Relaxed structures: Fm-3m Ni(111) on R-3m Sb(0001)

3 cells of Ni(111) on 1 of Sb(0001), with [11-2] along [1-210]; the film is strained by +1.9% and +1.9% in the plane and −2.1% along its normal. The learned potential PET-MAD placed the film on the substrate, for up to three pairs of terminations. DFT then relaxed up to 6 Å on each side of the interface, with the rest of the substrate held and the rest of the film rigid, and the same atoms of each slab alone.

The interface (Ni18Sb8), relaxed in r2SCAN+rVV10:
26
Lattice="4.3296 0 0 -2.1648 3.7496 0 0 0 38.4" pbc="T T F"
Sb 0.001 0.005 6.866
Sb 2.168 1.255 8.367
Sb 0.005 2.503 10.687
Sb 0 0 12.176
Sb 2.165 1.25 14.438
Sb -0.027 2.515 15.996
Sb 2.167 3.742 18.083
Sb 2.149 1.256 19.688
Ni 0.711 1.265 21.806
Ni -1.432 2.519 21.804
Ni 0.724 3.747 21.805
Ni 0.006 0.013 23.765
Ni 2.171 1.265 23.777
Ni 0.004 2.514 23.768
Ni 1.454 0.022 25.744
Ni -0.708 1.272 25.745
Ni 1.454 2.522 25.745
Ni 2.904 0.031 27.727
Ni 0.739 1.28 27.727
Ni -1.426 2.53 27.727
Ni 0.017 0.031 29.687
Ni 2.182 1.28 29.687
Ni 0.017 2.53 29.687
Ni 1.46 0.031 31.648
Ni -0.705 1.28 31.648
Ni 1.46 2.53 31.648

The strained slab of Fm-3m Ni(111) alone (Ni18), relaxed in r2SCAN+rVV10:
18
Lattice="4.3296 0 0 -2.1648 3.7496 0 0 0 23.04" pbc="T T F"
Ni 2.901 0.007 6.604
Ni 0.737 1.257 6.604
Ni -1.428 2.507 6.604
Ni 0.014 0.005 8.554
Ni 2.179 1.255 8.554
Ni 0.014 2.505 8.554
Ni 1.458 0.007 10.524
Ni -0.707 1.257 10.523
Ni 1.458 2.507 10.524
Ni 2.9 0.005 12.5
Ni 0.735 1.255 12.5
Ni -1.429 2.505 12.5
Ni 0.014 0.005 14.461
Ni 2.179 1.255 14.461
Ni 0.014 2.505 14.461
Ni 1.457 0.005 16.422
Ni -0.708 1.255 16.422
Ni 1.457 2.505 16.422
